Relaxed surfaces of ZrNb3Fe8 (P-3m1)

Miller indices refer to the conventional cell with roughly a = 4.9 Å, c = 16.1 Å. A slab's termination, or an adsorbate's site, needn't be the most stable one. Unless it was free, the lattice is the bulk crystal's, which may come from another functional.

A (0001) slab (16 Fe, 6 Nb and 2 Zr atoms, net moment 36.5 μB), relaxed in r2SCAN with the first 8 atoms held:
24
Lattice="4.9145 0 0 -2.4573 4.2561 0 0 0 29.495" pbc="T T F"
Fe 0 2.837 11.992
Nb 0 0 12.429
Fe 2.457 0 13.962
Fe -1.229 2.128 13.962
Fe 1.229 2.128 13.962
Nb 0 0 15.496
Fe 2.457 1.419 15.933
Nb 0 2.837 16.433
Zr 0 0 7.573
Fe 0 2.837 7.942
Nb 2.457 1.419 8.641
Fe 0 1.407 9.985
Fe -1.239 3.552 9.985
Fe 1.239 3.552 9.985
Nb 2.457 1.419 11.487
Fe 1.215 0.702 17.94
Fe 3.699 0.702 17.94
Fe 2.457 2.853 17.94
Nb 0 2.837 19.374
Fe 2.457 1.419 19.96
Zr 0 0 20.514
Fe -1.212 2.138 21.913
Fe 1.212 2.138 21.913
Fe 0 4.237 21.913

A (10-10) slab (48 Fe, 18 Nb and 6 Zr atoms, net moment 105.9 μB), relaxed in r2SCAN with the first 24 atoms held:
72
Lattice="4.9145 0 0 0 16.0651 0 0 0 27.0647" pbc="T T F"
Fe 0 0 11.756
Zr 2.457 1.57 11.756
Nb 2.457 6.499 11.756
Fe 0 8.033 11.756
Nb 2.457 9.566 11.756
Zr 2.457 14.495 11.756
Fe 1.239 4.055 12.46
Fe 3.676 4.055 12.46
Fe 0 2.016 13.175
Fe 0 6.062 13.175
Nb 0 10.503 13.175
Fe 2.457 12.01 13.163
Nb 0 13.449 13.175
Fe 1.229 0 13.884
Fe 3.686 0 13.884
Fe 1.229 8.033 13.884
Fe 3.686 8.033 13.884
Nb 2.457 2.616 14.593
Fe 0 4.055 14.605
Nb 2.457 5.562 14.593
Fe 2.457 10.003 14.593
Fe 2.457 14.049 14.593
Fe 1.219 12.01 15.309
Fe 3.696 12.01 15.309
Zr 0 1.593 7.456
Fe 2.457 8.096 7.472
Zr 0 14.459 7.547
Fe 2.457 15.949 7.523
Nb 0 6.537 7.736
Nb 0 9.475 7.781
Fe 1.191 4.057 8.214
Fe 3.724 4.057 8.214
Fe 0 12.009 8.802
Fe 2.457 2.012 8.863
Fe 2.457 6.059 8.888
Nb 2.457 10.494 9.002
Nb 2.457 13.467 8.986
Fe 1.214 0.001 9.592
Fe 3.7 0.001 9.592
Fe 1.241 8.029 9.683
Fe 3.673 8.029 9.683
Nb 0 2.597 10.317
Fe 2.457 4.05 10.34
Fe 0 10.029 10.35
Fe 0 14.036 10.288
Nb 0 5.555 10.37
Fe 1.237 12.019 11.039
Fe 3.677 12.019 11.039
Fe 2.457 0.015 16.039
Zr 0 1.556 15.988
Nb 0 6.467 15.973
Fe 2.457 8.021 15.988
Nb 0 9.55 15.976
Zr 0 14.499 16.026
Fe 1.231 4.047 16.691
Fe 3.684 4.047 16.691
Fe 0 12.001 17.399
Fe 2.457 2.029 17.511
Fe 2.457 6.053 17.456
Nb 2.457 10.476 17.498
Nb 2.457 13.567 17.599
Fe 1.194 8.035 18.066
Fe 3.721 8.035 18.066
Fe 1.198 0.038 18.163
Fe 3.716 0.038 18.163
Nb 0 5.579 18.64
Nb 0 2.668 18.696
Fe 0 9.972 18.825
Fe 2.457 4.069 18.943
Fe 0 14.09 18.851
Fe 1.255 12.024 19.414
Fe 3.659 12.024 19.414

A (10-11) slab (48 Fe, 18 Nb and 6 Zr atoms, net moment 106.2 μB), relaxed in r2SCAN with the first 24 atoms held:
72
Lattice="4.9145 0 0 2.4573 16.6193 0 0 0 26.8685" pbc="T T F"
Nb 2.457 5.192 11.614
Fe 1.239 2.65 11.669
Fe 3.676 2.65 11.669
Fe 4.915 0.495 11.837
Fe 4.915 6.675 12.007
Fe 3.686 14.984 12.007
Fe 6.143 14.984 12.007
Fe 4.915 12.854 12.176
Fe 3.676 10.699 12.345
Fe 6.153 10.699 12.345
Nb 2.457 8.157 12.4
Fe 4.915 4.407 12.874
Nb 2.457 0.712 13.363
Fe 4.915 2.101 13.742
Zr 2.457 12.922 13.662
Nb 4.915 8.699 14.011
Nb 2.457 3.56 14.117
Fe 1.229 6.13 14.064
Fe 3.686 6.13 14.064
Fe 4.915 14.439 14.064
Fe 2.457 10.159 14.386
Zr 2.457 15.957 14.466
Nb 4.915 11.548 14.766
Fe 2.457 7.853 15.254
Fe 1.207 3.82 7.575
Fe 3.708 3.82 7.575
Fe 2.457 1.634 7.732
Nb 4.915 6.31 7.773
Fe 2.457 7.87 7.895
Fe 3.686 16.145 7.927
Fe 6.143 16.145 7.927
Fe 2.457 13.897 8.103
Fe 3.654 11.681 8.267
Fe 6.175 11.681 8.267
Nb 4.915 9.201 8.509
Fe 2.457 5.543 8.737
Nb 4.915 1.833 9.098
Zr 4.915 14.012 9.405
Fe 2.457 3.214 9.611
Fe 2.457 15.529 9.929
Fe 1.241 7.227 9.999
Fe 3.674 7.227 9.999
Nb 2.457 9.782 9.973
Nb 4.915 4.631 10.052
Zr 2.457 0.44 10.34
Fe 4.915 11.276 10.277
Nb 2.457 12.662 10.649
Fe 4.915 8.947 11.177
Nb 4.915 4.109 15.664
Fe 1.224 1.552 15.78
Fe 3.691 1.552 15.78
Fe 4.915 16.017 15.983
Fe 2.457 5.571 16.117
Fe 3.696 13.887 16.159
Fe 6.133 13.887 16.159
Fe 2.457 11.771 16.307
Fe 3.706 9.61 16.444
Fe 6.123 9.61 16.444
Nb 4.915 7.056 16.462
Fe 2.457 3.291 17.048
Nb 2.457 16.144 17.419
Zr 4.915 11.833 17.803
Fe 2.457 0.978 17.92
Nb 4.915 2.477 18.022
Fe 1.192 5.061 18.137
Fe 3.723 5.061 18.137
Nb 2.457 7.61 18.057
Fe 2.457 13.355 18.252
Fe 4.915 9.081 18.539
Zr 4.915 14.888 18.577
Nb 2.457 10.348 18.679
Fe 4.915 6.862 19.249

A (01-11) slab (48 Fe, 18 Nb and 6 Zr atoms, net moment 105.9 μB), relaxed in r2SCAN with the first 24 atoms held:
72
Lattice="4.9145 0 0 -2.4573 16.6193 0 0 0 26.8894" pbc="T T F"
Zr 2.457 2.608 11.614
Fe 1.239 5.19 11.658
Fe 3.676 5.19 11.658
Fe 0 7.313 11.835
Fe 0 1.09 12.016
Fe -1.229 9.4 12.016
Fe 1.229 9.4 12.016
Fe 2.457 11.486 12.197
Fe -1.219 13.609 12.375
Fe 1.219 13.609 12.375
Zr 0 16.192 12.418
Fe 0 3.402 12.871
Nb 2.457 7.193 13.335
Fe 0 5.74 13.732
Nb 0 11.427 13.68
Fe 1.229 1.635 14.073
Fe 3.686 1.635 14.073
Nb 2.457 4.345 14.089
Fe 2.457 9.945 14.073
Nb 2.457 15.544 14.057
Fe 0 14.15 14.415
Nb 0 8.462 14.466
Nb 2.457 12.696 14.812
Fe 0 16.487 15.275
Zr 0 1.48 7.487
Fe 1.203 4.051 7.626
Fe 3.711 4.051 7.626
Fe 2.457 6.222 7.767
Fe 1.246 8.309 8.003
Fe 3.669 8.309 8.003
Fe 0 16.515 7.987
Fe 0 10.447 8.148
Zr 2.457 15.059 8.256
Fe -1.208 12.543 8.363
Fe 1.208 12.543 8.363
Fe 2.457 2.269 8.732
Nb 0 6.086 9.18
Nb 2.457 10.332 9.543
Fe 2.457 4.639 9.626
Fe 1.215 0.532 9.93
Fe 3.699 0.532 9.93
Nb 0 14.519 9.938
Nb 0 3.231 9.981
Fe 0 8.865 9.978
Fe 2.457 13.068 10.309
Nb 2.457 7.355 10.369
Nb 0 11.607 10.727
Fe 2.457 15.402 11.144
Zr 0 3.684 15.72
Fe 1.226 6.267 15.788
Fe 3.688 6.267 15.788
Fe 2.457 8.378 15.928
Fe -1.225 10.489 16.096
Fe 1.225 10.489 16.096
Fe 2.457 2.185 16.177
Fe 0 12.557 16.287
Zr 0 0.676 16.535
Fe -1.247 14.707 16.476
Fe 1.247 14.707 16.476
Fe 2.457 4.511 17.119
Nb 0 8.317 17.355
Nb 2.457 12.519 17.673
Fe 2.457 6.885 17.933
Nb 0 5.428 18.093
Fe 1.209 2.689 18.228
Fe 3.705 2.689 18.228
Fe 0 11.015 18.25
Nb 0 16.583 18.165
Nb 2.457 9.618 18.314
Fe 2.457 15.175 18.593
Nb 0 13.7 18.68
Fe 0 0.808 19.309

A (01-12) slab (48 Fe, 18 Nb and 6 Zr atoms, net moment 107.5 μB), relaxed in r2SCAN with the first 30 atoms held:
72
Lattice="4.9145 0 0 0 18.1809 0 0 0 26.8298" pbc="T T F"
Fe 0 2.925 11.144
Nb 0 5.742 11.244
Zr 2.457 14.801 11.261
Nb 2.457 1.647 11.808
Fe 1.239 12.275 11.803
Fe 3.676 12.275 11.803
Fe 0 10.167 12.11
Fe 1.229 8.094 12.406
Fe 3.686 8.094 12.406
Fe 1.229 17.185 12.406
Fe 3.686 17.185 12.406
Fe 2.457 6.021 12.702
Fe 1.219 3.913 13.009
Fe 3.696 3.913 13.009
Nb 0 14.541 13.004
Zr 0 1.387 13.551
Nb 2.457 10.446 13.568
Fe 2.457 13.264 13.668
Fe 2.457 15.735 13.977
Nb 0 6.243 14.189
Fe 2.457 0 14.286
Fe 0 9.09 14.286
Nb 0 11.937 14.384
Fe 2.457 2.445 14.596
Fe 2.457 4.917 14.905
Nb 2.457 7.735 15.005
Zr 0 16.794 15.022
Nb 0 3.64 15.569
Fe 1.219 14.268 15.564
Fe 3.696 14.268 15.564
Zr 0 12.747 7.602
Fe 1.267 10.372 8.08
Fe 3.647 10.372 8.08
Fe 2.457 8.275 8.432
Fe 1.213 6.15 8.733
Fe 3.701 6.15 8.733
Fe 1.252 15.042 8.657
Fe 3.663 15.042 8.657
Fe 0 4.067 8.971
Fe 1.255 1.927 9.327
Fe 3.66 1.927 9.327
Nb 2.457 12.551 9.288
Zr 2.457 17.525 9.697
Nb 0 8.47 9.76
Fe 0 11.251 9.914
Fe 0 13.724 10.23
Nb 2.457 4.252 10.39
Fe 2.457 7.114 10.546
Fe 0 16.184 10.492
Nb 2.457 9.948 10.661
Fe 0 0.432 10.822
Fe 2.457 12.141 15.853
Fe 1.233 10.095 16.125
Fe 3.681 10.095 16.125
Fe 1.231 0.978 16.229
Fe 3.683 0.978 16.229
Fe 0 8.002 16.431
Fe 1.235 5.911 16.751
Fe 3.679 5.911 16.751
Nb 2.457 16.554 16.757
Nb 0 12.419 17.214
Zr 2.457 3.321 17.363
Fe 0 15.235 17.487
Fe 0 17.669 17.732
Nb 2.457 8.291 17.835
Nb 2.457 13.829 17.919
Fe 0 2.061 18.016
Fe 2.457 11.116 18.113
Fe 0 4.511 18.344
Nb 0 9.742 18.486
Fe 0 7.036 18.686
Nb 2.457 5.848 19.039

A (01-13) slab (64 Fe, 24 Nb and 8 Zr atoms, net moment 138.3 μB), relaxed in r2SCAN with the first 33 atoms held:
96
Lattice="4.9145 0 0 -2.4573 20.5211 0 0 0 28.0623" pbc="T T F"
Fe 0 18.06 11.687
Fe 0 15.574 11.836
Nb 0 3.813 12.137
Fe 0 8.277 12.214
Nb 0 12.785 12.255
Zr 2.457 19.292 12.52
Nb 2.457 14.401 12.783
Fe 1.239 6.261 12.903
Fe 3.676 6.261 12.903
Fe 1.229 1.324 13.209
Fe 3.686 1.324 13.209
Fe 2.457 11.585 13.209
Fe -1.239 16.909 13.516
Fe 1.239 16.909 13.516
Nb 2.457 8.768 13.636
Zr 2.457 3.877 13.898
Nb 0 10.384 14.164
Fe 0 14.893 14.205
Nb 0 19.356 14.282
Fe 0 7.596 14.583
Fe 0 5.109 14.732
Fe 0 2.648 14.875
Fe -1.229 12.909 14.875
Fe 1.229 12.909 14.875
Fe 0 0.187 15.019
Fe 2.457 18.222 15.168
Nb 2.457 6.461 15.469
Fe 2.457 10.925 15.546
Nb 2.457 15.434 15.587
Zr 2.457 1.419 15.852
Nb 0 17.049 16.115
Fe 1.219 8.909 16.235
Fe 3.696 8.909 16.235
Fe 0 9.924 7.712
Nb 0 5.154 7.813
Fe 0 2.244 7.941
Nb 0 13.925 7.923
Fe 2.457 20.387 8.09
Fe 1.224 7.66 8.237
Fe 3.69 7.66 8.237
Fe 2.457 17.812 8.257
Fe 2.457 15.338 8.368
Fe 2.457 12.76 8.469
Nb 2.457 1.107 8.866
Fe 2.457 5.667 8.867
Nb 2.457 10.049 9.058
Zr 0 16.693 9.119
Fe 1.235 3.581 9.536
Fe 3.679 3.581 9.536
Nb 0 11.767 9.548
Fe -1.227 19.192 9.82
Fe 1.227 19.192 9.82
Fe 0 8.94 9.883
Fe -1.226 14.266 10.195
Fe 1.226 14.266 10.195
Nb 0 6.099 10.344
Zr 0 1.216 10.603
Nb 2.457 7.682 10.864
Fe 2.457 12.246 10.866
Nb 2.457 16.709 10.939
Fe 2.457 4.919 11.244
Fe 2.457 2.45 11.394
Fe 0 20.508 11.537
Fe 1.232 10.252 11.561
Fe 3.683 10.252 11.561
Fe 0 14.241 16.547
Fe 1.226 3.974 16.599
Fe 3.689 3.974 16.599
Fe -1.217 19.548 16.83
Fe 1.217 19.548 16.83
Nb 0 11.429 16.946
Zr 0 6.517 17.249
Nb 2.457 13.029 17.427
Fe 2.457 17.507 17.513
Nb 0 1.512 17.61
Fe 2.457 10.278 17.896
Fe 2.457 7.794 18.069
Fe -1.222 15.547 18.24
Fe 1.222 15.547 18.24
Fe 2.457 5.314 18.285
Fe 2.457 2.808 18.424
Fe 2.457 0.258 18.562
Nb 0 9.157 18.76
Nb 0 18.007 18.8
Fe 0 13.536 18.902
Zr 0 4.122 19.309
Nb 2.457 19.638 19.277
Fe -1.207 11.549 19.533
Fe 1.207 11.549 19.533
Fe 1.207 6.808 19.856
Fe 3.708 6.808 19.856
Fe 2.457 16.977 19.856
Nb 2.457 13.899 20.023
Fe 1.193 1.567 20.1
Fe 3.721 1.567 20.1
Zr 2.457 9.32 20.472
